Relaxed structures: I4/mmm La2O2Te(101) on Pnma Sb2Se3(100)

5 cells of La2O2Te(101) on 3 of Sb2Se3(100), with [15-1] along [010]; the film is strained by +3.2% and −4.2% in the plane and +0.6% along its normal. The learned potential PET-MAD placed the film on the substrate, for up to three pairs of terminations. DFT then relaxed up to 6 Å on each side of the interface, with the rest of the substrate held and the rest of the film rigid, and the same atoms of each slab alone.

The interface (50 La, 50 O, 48 Sb, 72 Se and 25 Te atoms), relaxed in r2SCAN+rVV10:
245
Lattice="-11.9745 0 0 -3.9915 -11.6356 0 0 0 57.6" pbc="T T F"
Se -14.972 -9.415 7.072
Se -10.981 -9.415 7.072
Se -6.989 -9.415 7.072
Sb -12.98 -11.11 7.945
Sb -8.989 -11.11 7.945
Sb -4.997 -11.11 7.945
Se -12.978 -6.355 7.89
Se -8.986 -6.355 7.89
Se -4.995 -6.355 7.89
Sb -10.982 -7.593 9.134
Sb -6.991 -7.593 9.134
Sb -2.999 -7.593 9.134
Se -10.977 -1.552 9.069
Se -6.986 -1.552 9.069
Se -2.994 -1.552 9.069
Sb -12.978 -3.757 10.051
Sb -8.986 -3.757 10.051
Sb -4.995 -3.757 10.051
Se -12.974 -10.143 10.323
Se -8.983 -10.143 10.323
Se -4.991 -10.143 10.323
Se -10.981 -5.22 11.154
Se -6.989 -5.22 11.154
Se -2.998 -5.22 11.154
Sb -10.982 -0.424 11.397
Sb -6.99 -0.424 11.397
Sb -2.999 -0.424 11.397
Se -8.981 -2.251 12.222
Se -4.989 -2.251 12.222
Se -0.998 -2.251 12.222
Se -10.977 -8.068 13.177
Se -6.985 -8.068 13.177
Se -2.994 -8.068 13.177
Sb -12.972 -6.258 13.956
Sb -8.981 -6.258 13.956
Sb -4.989 -6.258 13.956
Se -12.972 -11.002 14.168
Se -8.981 -11.002 14.168
Se -4.989 -11.002 14.168
Se -10.977 -4.331 15.058
Se -6.985 -4.331 15.058
Se -2.994 -4.331 15.058
Sb -14.968 -9.64 15.338
Sb -10.977 -9.64 15.338
Sb -6.985 -9.64 15.338
Sb -8.981 -1.996 16.057
Sb -4.989 -1.996 16.057
Sb -0.998 -1.996 16.057
Se -12.972 -7.304 16.338
Se -8.981 -7.304 16.338
Se -4.989 -7.304 16.338
Se -10.977 -0.633 17.227
Se -6.985 -0.633 17.227
Se -2.994 -0.633 17.227
Sb -10.977 -5.378 17.44
Sb -6.985 -5.378 17.44
Sb -2.994 -5.378 17.44
Se -12.972 -3.567 18.219
Se -8.981 -3.567 18.219
Se -4.989 -3.567 18.219
Se -14.968 -9.385 19.173
Se -10.977 -9.385 19.173
Se -6.985 -9.385 19.173
Sb -12.972 -11.196 19.953
Sb -8.981 -11.196 19.953
Sb -4.989 -11.196 19.953
Se -12.972 -6.451 20.165
Se -8.981 -6.451 20.165
Se -4.989 -6.451 20.165
Se -10.977 -1.487 21.054
Se -6.985 -1.487 21.054
Se -2.994 -1.487 21.054
Sb -10.977 -7.814 21.335
Sb -6.985 -7.814 21.335
Sb -2.994 -7.814 21.335
Sb -12.972 -3.822 22.054
Sb -8.981 -3.822 22.054
Sb -4.989 -3.822 22.054
Se -12.972 -10.149 22.334
Se -8.981 -10.149 22.334
Se -4.989 -10.149 22.334
Se -10.977 -5.184 23.224
Se -6.985 -5.184 23.224
Se -2.994 -5.184 23.224
Sb -10.977 -0.44 23.436
Sb -6.985 -0.44 23.436
Sb -2.994 -0.44 23.436
Se -8.981 -2.251 24.215
Se -4.989 -2.251 24.215
Se -0.998 -2.251 24.215
Se -2.916 -8.062 25.139
Se -11.004 -8.001 25.135
Se -7.01 -8.002 25.163
Sb -12.991 -6.211 25.839
Sb -8.912 -6.154 25.865
Sb -4.992 -6.192 25.975
Se -12.931 -10.959 26.173
Se -9.003 -10.924 26.163
Se -4.987 -10.905 26.15
Se -6.92 -4.397 26.992
Se -11.015 -4.21 26.962
Se -3.024 -4.226 27.06
Sb -6.98 -9.586 27.337
Sb -15.021 -9.542 27.316
Sb -10.964 -9.504 27.313
Sb -8.959 -1.591 27.921
Sb -0.91 -1.919 28.096
Sb -5.041 -1.727 28.07
Se -4.911 -7.376 28.315
Se -9.016 -7.239 28.288
Se -12.974 -7.228 28.363
Sb -10.989 -5.481 29.178
Se -3.039 -0.451 29.262
Se -10.943 -0.594 29.354
Se -7.022 -0.46 29.362
Sb -6.942 -5.312 29.453
Sb -2.978 -5.124 29.462
Se -8.854 -3.583 29.948
Se -12.989 -3.425 30.228
Se -5.04 -3.447 30.2
La -7.971 -11.54 32.449
La -4.777 -9.196 32.45
La -7.273 -2.099 32.446
La -13.53 -6.889 32.516
O -6.984 -9.504 32.632
O -3.794 -7.167 32.619
La -10.416 -4.402 32.556
O -6.192 -0.13 32.709
O -12.635 -4.855 32.775
O -9.476 -2.373 32.854
Te -7.341 -5.38 33.589
Te -13.736 -10.056 33.676
Te -10.512 -7.692 33.666
Te -0.972 -0.75 33.69
Te -4.174 -3.061 33.786
O -5.182 -8.611 34.615
O -8.363 -10.924 34.658
O -13.991 -6.312 34.675
O -10.819 -3.913 34.747
O -7.583 -1.581 34.701
La -10.675 -11.093 34.946
La -7.494 -8.797 34.904
La -4.311 -6.464 34.92
La -13.121 -4.134 34.996
La -9.907 -1.745 35.03
La -4.168 -10.033 36.296
La -12.946 -7.725 36.31
La -9.755 -5.375 36.305
La -6.556 -3.031 36.29
La -3.361 -0.718 36.298
O -6.482 -10.174 36.644
O -3.307 -7.87 36.646
O -12.081 -5.562 36.664
O -8.87 -3.222 36.669
O -5.679 -0.87 36.662
Te -13.065 -11.053 37.629
Te -9.872 -8.726 37.629
Te -6.679 -6.398 37.629
Te -3.485 -4.071 37.629
Te -12.267 -1.744 37.629
O -4.487 -9.594 38.609
O -13.268 -7.266 38.609
O -10.075 -4.939 38.609
O -6.882 -2.612 38.609
O -3.688 -0.285 38.609
La -6.784 -9.784 38.991
La -3.591 -7.457 38.991
La -12.372 -5.13 38.991
La -9.179 -2.803 38.991
La -5.986 -0.476 38.991
La -15.43 -11.048 40.213
La -12.237 -8.721 40.213
La -9.044 -6.394 40.213
La -5.851 -4.067 40.213
La -2.657 -1.74 40.213
O -5.756 -11.24 40.6
O -14.537 -8.913 40.6
O -11.344 -6.586 40.6
O -8.151 -4.259 40.6
O -4.958 -1.932 40.6
Te -9.152 -9.774 41.575
Te -5.959 -7.447 41.575
Te -2.766 -5.12 41.575
Te -11.547 -2.793 41.575
Te -8.354 -0.466 41.575
O -3.767 -10.642 42.555
O -12.549 -8.315 42.555
O -9.356 -5.988 42.555
O -6.162 -3.661 42.555
O -2.969 -1.333 42.555
La -6.065 -10.833 42.937
La -14.846 -8.506 42.937
La -11.653 -6.179 42.937
La -8.46 -3.852 42.937
La -5.267 -1.524 42.937
La -11.518 -9.769 44.158
La -8.324 -7.442 44.158
La -5.131 -5.115 44.158
La -1.938 -2.788 44.158
La -10.719 -0.461 44.158
O -13.818 -9.962 44.546
O -10.625 -7.635 44.546
O -7.432 -5.308 44.546
O -4.238 -2.98 44.546
O -1.045 -0.653 44.546
Te -8.433 -10.822 45.521
Te -5.24 -8.495 45.521
Te -14.021 -6.168 45.521
Te -10.828 -3.841 45.521
Te -7.635 -1.514 45.521
O -11.822 -9.353 46.489
O -8.629 -7.026 46.489
O -5.436 -4.699 46.489
O -2.243 -2.372 46.489
O -11.024 -0.045 46.489
La -14.152 -9.501 46.812
La -10.959 -7.173 46.812
La -7.765 -4.846 46.812
La -4.572 -2.519 46.812
La -1.379 -0.192 46.812
La -10.803 -10.781 48.172
La -7.61 -8.454 48.172
La -4.417 -6.127 48.172
La -13.198 -3.8 48.172
La -10.005 -1.473 48.172
O -13.117 -10.948 48.45
O -9.924 -8.621 48.45
O -6.731 -6.294 48.45
O -3.538 -3.966 48.45
O -12.319 -1.639 48.45
Te -4.589 -9.46 49.43
Te -13.371 -7.132 49.43
Te -10.177 -4.805 49.43
Te -6.984 -2.478 49.43
Te -3.791 -0.151 49.43
O -11.339 -10.027 50.445
O -8.145 -7.699 50.445
O -4.952 -5.372 50.445
O -1.759 -3.045 50.445
O -10.54 -0.718 50.445
La -13.567 -10.317 50.554
La -10.374 -7.99 50.554
La -7.181 -5.662 50.554
La -3.987 -3.335 50.554
La -0.794 -1.008 50.554

The strained slab of I4/mmm La2O2Te(101) alone (50 La, 50 O and 25 Te atoms), relaxed in r2SCAN+rVV10:
125
Lattice="-11.9745 0 0 -3.9915 -11.6356 0 0 0 32" pbc="T T F"
La -7.948 -11.531 7.003
La -4.754 -9.203 7.003
La -13.536 -6.876 7.003
La -10.342 -4.549 7.003
La -7.149 -2.222 7.003
O -6.987 -9.49 7.1
O -3.794 -7.164 7.098
O -12.575 -4.836 7.099
O -9.382 -2.51 7.099
O -6.189 -0.183 7.098
Te -13.743 -10.039 8.146
Te -10.55 -7.712 8.146
Te -7.357 -5.385 8.146
Te -4.163 -3.058 8.147
Te -0.971 -0.731 8.146
O -8.401 -10.897 9.107
O -5.208 -8.569 9.107
O -13.989 -6.242 9.107
O -10.796 -3.915 9.107
O -7.603 -1.588 9.107
La -10.716 -11.065 9.378
La -7.522 -8.738 9.377
La -4.329 -6.411 9.379
La -13.11 -4.083 9.378
La -9.917 -1.756 9.378
La -4.168 -10.019 10.742
La -12.949 -7.692 10.742
La -9.756 -5.365 10.742
La -6.563 -3.038 10.742
La -3.37 -0.711 10.742
O -6.501 -10.164 11.076
O -3.308 -7.836 11.076
O -12.089 -5.509 11.076
O -8.896 -3.182 11.076
O -5.703 -0.855 11.076
Te -13.078 -11.024 12.055
Te -9.885 -8.697 12.055
Te -6.692 -6.37 12.055
Te -3.498 -4.043 12.055
Te -12.28 -1.716 12.055
O -4.5 -9.565 13.034
O -13.281 -7.238 13.034
O -10.088 -4.911 13.034
O -6.895 -2.584 13.034
O -3.701 -0.257 13.034
La -6.797 -9.756 13.416
La -3.604 -7.429 13.416
La -12.385 -5.102 13.416
La -9.192 -2.775 13.416
La -5.999 -0.448 13.416
La -15.443 -11.02 14.638
La -12.25 -8.693 14.638
La -9.057 -6.365 14.638
La -5.864 -4.038 14.638
La -2.67 -1.711 14.638
O -5.769 -11.212 15.025
O -14.55 -8.885 15.025
O -11.357 -6.558 15.025
O -8.164 -4.231 15.025
O -4.971 -1.904 15.025
Te -9.165 -9.746 16
Te -5.972 -7.418 16
Te -2.779 -5.091 16
Te -11.56 -2.764 16
Te -8.367 -0.437 16
O -3.78 -10.614 16.98
O -12.562 -8.287 16.98
O -9.368 -5.96 16.98
O -6.175 -3.632 16.98
O -2.982 -1.305 16.98
La -6.078 -10.805 17.362
La -14.859 -8.477 17.362
La -11.666 -6.15 17.362
La -8.473 -3.823 17.362
La -5.28 -1.496 17.362
La -11.531 -9.741 18.583
La -8.337 -7.414 18.583
La -5.144 -5.087 18.583
La -1.951 -2.76 18.583
La -10.732 -0.433 18.583
O -13.831 -9.933 18.971
O -10.638 -7.606 18.971
O -7.445 -5.279 18.971
O -4.251 -2.952 18.971
O -1.058 -0.625 18.971
Te -8.446 -10.794 19.946
Te -5.253 -8.467 19.946
Te -14.034 -6.14 19.946
Te -10.841 -3.813 19.946
Te -7.648 -1.486 19.946
O -11.835 -9.325 20.915
O -8.642 -6.998 20.915
O -5.449 -4.67 20.915
O -2.256 -2.343 20.915
O -11.037 -0.016 20.915
La -14.165 -9.472 21.238
La -10.972 -7.145 21.238
La -7.778 -4.818 21.238
La -4.585 -2.491 21.238
La -1.392 -0.164 21.238
La -10.816 -10.753 22.598
La -7.623 -8.426 22.598
La -4.43 -6.098 22.598
La -13.211 -3.771 22.598
La -10.018 -1.444 22.598
O -13.13 -10.92 22.875
O -9.937 -8.592 22.875
O -6.744 -6.265 22.875
O -3.55 -3.938 22.875
O -12.332 -1.611 22.875
Te -4.602 -9.431 23.855
Te -13.384 -7.104 23.855
Te -10.19 -4.777 23.855
Te -6.997 -2.45 23.855
Te -3.804 -0.123 23.855
O -11.352 -9.998 24.87
O -8.158 -7.671 24.87
O -4.965 -5.344 24.87
O -1.772 -3.017 24.87
O -10.553 -0.69 24.87
La -13.58 -10.288 24.979
La -10.387 -7.961 24.979
La -7.194 -5.634 24.979
La -4 -3.307 24.979
La -0.807 -0.98 24.979
